Relaxed surfaces of ZrSc4N5 (I4/mmm)

Miller indices refer to the conventional cell with roughly a = 3.2 Å, c = 22.4 Å. A slab's termination, or an adsorbate's site, needn't be the most stable one. Unless it was free, the lattice is the bulk crystal's, which may come from another functional.

A (001) slab (5 N, 4 Sc and 1 Zr atoms), relaxed in r2SCAN with the first 2 atoms held:
10
Lattice="3.1941 0 0 0 3.1941 0 0 0 24.0782" pbc="T T F"
Sc 1.597 1.597 11.946
N 0 0 12.013
N 0 0 7.554
Sc 1.597 1.597 7.567
Sc 0 0 9.733
N 1.597 1.597 9.742
Zr 0 0 14.253
N 1.597 1.597 14.289
N 0 0 16.51
Sc 1.597 1.597 16.494

A (001) slab with H added as an adsorbate (1 H, 20 N, 16 Sc and 4 Zr atoms), relaxed in r2SCAN with the first 16 atoms held:
41
Lattice="6.3883 0 0 0 6.3883 0 0 0 24.0782" pbc="T T F"
N 0 0 6.318
N 3.194 0 6.318
Sc 1.597 1.597 6.335
Sc 4.791 1.597 6.335
N 0 3.194 6.318
N 3.194 3.194 6.318
Sc 1.597 4.791 6.335
Sc 4.791 4.791 6.335
N 1.597 1.597 8.539
N 4.791 1.597 8.539
N 1.597 4.791 8.539
N 4.791 4.791 8.539
Zr 0 0 8.576
Zr 3.194 0 8.576
Zr 0 3.194 8.576
Zr 3.194 3.194 8.576
N 0 0 10.848
N 3.194 0 10.828
N 0 3.194 10.828
N 3.194 3.194 10.831
Sc 1.596 1.596 10.852
Sc 4.791 1.596 10.852
Sc 1.596 4.791 10.852
Sc 4.791 4.791 10.852
Sc -0.001 -0.001 13.031
Sc 3.194 3.194 13.025
Sc 3.193 -0.001 13.063
N 1.59 1.59 13.105
N 4.797 1.59 13.105
Sc -0.001 3.193 13.063
N 1.59 4.797 13.105
N 4.797 4.797 13.105
Sc 1.64 1.64 15.221
Sc 4.747 1.639 15.221
Sc 1.639 4.747 15.221
Sc 4.747 4.747 15.221
N 3.193 3.193 15.277
N 6.388 3.193 15.294
N 3.193 6.388 15.294
N 6.387 6.387 15.413
H -0.001 -0.001 16.445

A (001) slab with H added as an adsorbate (1 H, 20 N, 16 Sc and 4 Zr atoms), relaxed in r2SCAN with the first 24 atoms held:
41
Lattice="6.3883 0 0 0 6.3883 0 0 0 24.0782" pbc="T T F"
N 0 0 6.304
N 3.194 0 6.304
Sc 1.597 1.597 6.317
Sc 4.791 1.597 6.317
N 0 3.194 6.304
N 3.194 3.194 6.304
Sc 1.597 4.791 6.317
Sc 4.791 4.791 6.317
Sc 0 0 8.483
Sc 3.194 0 8.483
N 1.597 1.597 8.492
N 4.791 1.597 8.492
Sc 0 3.194 8.483
Sc 3.194 3.194 8.483
N 1.597 4.791 8.492
N 4.791 4.791 8.492
Sc 1.597 1.597 10.696
Sc 4.791 1.597 10.696
Sc 1.597 4.791 10.696
Sc 4.791 4.791 10.696
N 0 0 10.763
N 3.194 0 10.763
N 0 3.194 10.763
N 3.194 3.194 10.763
Zr 0.013 0.013 13.026
Zr 3.181 0.013 13.026
N 1.597 1.597 12.996
Zr 0.013 3.181 13.026
Zr 3.181 3.181 13.026
N 4.791 4.791 13.043
N 4.791 1.597 13.054
N 1.597 4.791 13.054
N 3.211 3.211 15.216
N 6.371 3.211 15.216
N 3.211 6.371 15.216
N 6.371 6.371 15.216
Sc 4.791 1.597 15.29
Sc 1.597 4.791 15.29
Sc 4.791 4.791 15.254
Sc 1.597 1.597 15.524
H 1.597 1.597 17.396

A (110) slab (20 N, 16 Sc and 4 Zr atoms), relaxed in r2SCAN:
40
Lattice="4.5172 0 0 -2.2586 11.2723 0 0 0 21.7758" pbc="T T F"
N 2.259 0 7.495
N 0 2.24 7.536
N 2.259 4.51 7.546
N 0 6.763 7.546
N 2.259 9.033 7.536
Zr 0 0 7.589
Sc 2.259 2.308 7.57
Sc 0 4.531 7.582
Sc 2.259 6.742 7.582
Sc 0 8.964 7.57
N 0 0 9.704
N 2.259 2.26 9.741
N 0 4.513 9.745
N 2.259 6.76 9.745
N 0 9.012 9.741
Zr 2.259 0 9.786
Sc 0 2.304 9.765
Sc 2.259 4.522 9.764
Sc 0 6.751 9.764
Sc 2.259 8.968 9.765
Zr 0 0 11.989
N 0 2.26 12.035
Sc 2.259 2.304 12.011
Sc 0 4.522 12.011
N 2.259 4.513 12.031
N 0 6.76 12.031
Sc 2.259 6.751 12.011
Sc 0 8.968 12.011
N 2.259 9.012 12.035
N 2.259 0 12.072
Zr 2.259 0 14.186
N 2.259 2.24 14.24
Sc 0 2.308 14.205
N 0 4.51 14.229
Sc 2.259 4.531 14.194
Sc 0 6.742 14.194
N 2.259 6.763 14.229
N 0 9.033 14.24
Sc 2.259 8.964 14.205
N 0 0 14.28

A (110) slab with H added as an adsorbate (1 H, 40 N, 32 Sc and 8 Zr atoms), relaxed in r2SCAN with the first 40 atoms held:
81
Lattice="9.0344 0 0 -2.2586 11.2723 0 0 0 21.7758" pbc="T T F"
N 2.259 0 6.245
N 6.776 0 6.245
Zr 0 0 6.339
Zr 4.517 0 6.339
N 0 2.24 6.286
N 4.517 2.24 6.286
Sc 2.259 2.308 6.32
Sc 6.776 2.308 6.32
Sc 0 4.531 6.332
N 2.259 4.51 6.296
Sc 4.517 4.531 6.332
N 6.776 4.51 6.296
Sc 2.259 6.742 6.332
Sc 6.776 6.742 6.332
N 0 6.763 6.296
N 4.517 6.763 6.296
Sc 0 8.964 6.32
N 2.259 9.033 6.286
Sc 4.517 8.964 6.32
N 6.776 9.033 6.286
N 0 0 8.454
Zr 2.259 0 8.536
N 4.517 0 8.454
Zr 6.776 0 8.536
Sc 0 2.304 8.515
N 2.259 2.26 8.491
Sc 4.517 2.304 8.515
N 6.776 2.26 8.491
N 0 4.513 8.495
Sc 2.259 4.522 8.514
N 4.517 4.513 8.495
Sc 6.776 4.522 8.514
Sc 0 6.751 8.514
N 2.259 6.76 8.495
Sc 4.517 6.751 8.514
N 6.776 6.76 8.495
N 0 9.012 8.491
Sc 2.259 8.968 8.515
N 4.517 9.012 8.491
Sc 6.776 8.968 8.515
Zr 0.033 0.001 10.758
N 2.259 0 10.784
Zr 4.484 -0.001 10.758
N 6.776 0 10.826
N 0.001 2.253 10.786
Sc 2.259 2.285 10.783
N 4.516 2.254 10.786
Sc 6.776 2.303 10.762
Sc 0.002 4.521 10.759
N 2.259 4.512 10.778
Sc 4.515 4.521 10.761
N 6.776 4.512 10.78
N 0 6.761 10.778
Sc 2.256 6.751 10.759
N 4.517 6.761 10.78
Sc 6.778 6.751 10.761
Sc 0 8.988 10.782
N 2.258 9.019 10.786
Sc 4.517 8.969 10.762
N 6.777 9.019 10.786
Zr 6.776 0 12.938
Sc 2.258 4.528 12.945
Sc 6.777 4.531 12.946
Sc 0.001 6.744 12.945
Sc 4.516 6.741 12.946
N 4.526 0.001 12.999
N 9.025 -0.001 12.999
N 2.258 2.244 12.973
N 6.776 2.235 12.991
Sc 0.003 2.312 12.969
Sc 4.514 2.312 12.969
N 0 4.508 12.975
N 4.517 4.509 12.975
N 2.259 6.764 12.975
N 6.776 6.763 12.975
N 0 9.028 12.973
Sc 2.255 8.96 12.969
N 4.517 9.037 12.991
Sc 6.779 8.961 12.969
Zr 2.259 0 13.205
H 2.258 0 15.141

A (110) slab with H added as an adsorbate (1 H, 40 N, 32 Sc and 8 Zr atoms), relaxed in r2SCAN with the first 40 atoms held:
81
Lattice="9.0344 0 0 -2.2586 11.2723 0 0 0 21.7758" pbc="T T F"
N 2.259 0 6.245
N 6.776 0 6.245
Zr 0 0 6.339
Zr 4.517 0 6.339
N 0 2.24 6.286
N 4.517 2.24 6.286
Sc 2.259 2.308 6.32
Sc 6.776 2.308 6.32
Sc 0 4.531 6.332
N 2.259 4.51 6.296
Sc 4.517 4.531 6.332
N 6.776 4.51 6.296
Sc 2.259 6.742 6.332
Sc 6.776 6.742 6.332
N 0 6.763 6.296
N 4.517 6.763 6.296
Sc 0 8.964 6.32
N 2.259 9.033 6.286
Sc 4.517 8.964 6.32
N 6.776 9.033 6.286
N 0 0 8.454
Zr 2.259 0 8.536
N 4.517 0 8.454
Zr 6.776 0 8.536
Sc 0 2.304 8.515
N 2.259 2.26 8.491
Sc 4.517 2.304 8.515
N 6.776 2.26 8.491
N 0 4.513 8.495
Sc 2.259 4.522 8.514
N 4.517 4.513 8.495
Sc 6.776 4.522 8.514
Sc 0 6.751 8.514
N 2.259 6.76 8.495
Sc 4.517 6.751 8.514
N 6.776 6.76 8.495
N 0 9.012 8.491
Sc 2.259 8.968 8.515
N 4.517 9.012 8.491
Sc 6.776 8.968 8.515
Sc 0 4.519 10.736
Sc 4.517 4.519 10.738
Sc 0 8.987 10.742
Sc 4.517 8.977 10.747
Zr 2.259 11.269 10.736
Zr 6.775 11.264 10.734
N 0 2.283 10.799
Sc 2.259 2.293 10.754
N 4.517 2.268 10.783
Sc 6.775 2.294 10.754
N 2.25 4.515 10.797
N 6.784 4.515 10.797
N 0 6.747 10.794
Sc 2.261 6.759 10.755
N 4.517 6.758 10.779
Sc 6.773 6.76 10.756
N 2.259 9.003 10.782
N 6.775 9.003 10.783
N 0 11.27 10.811
N 4.517 11.27 10.81
Sc 0 2.218 12.932
Sc 4.517 2.283 12.941
Sc 2.337 4.531 12.927
Sc 6.697 4.531 12.928
Sc -0.001 6.832 12.922
Sc 4.518 6.77 12.934
Sc 2.268 8.97 12.944
Sc 6.766 8.976 12.945
Zr 0.009 11.265 12.933
Zr 4.508 11.265 12.932
N 2.259 2.239 13.007
N 6.775 2.24 13.006
N 4.517 4.511 12.981
N 2.259 6.759 12.991
N 6.775 6.76 12.992
N 0.001 9.022 12.997
N 4.516 9.027 12.996
N -2.259 11.27 13.031
N 2.258 11.269 13.025
N 0 4.509 13.121
H 0.001 4.56 14.152
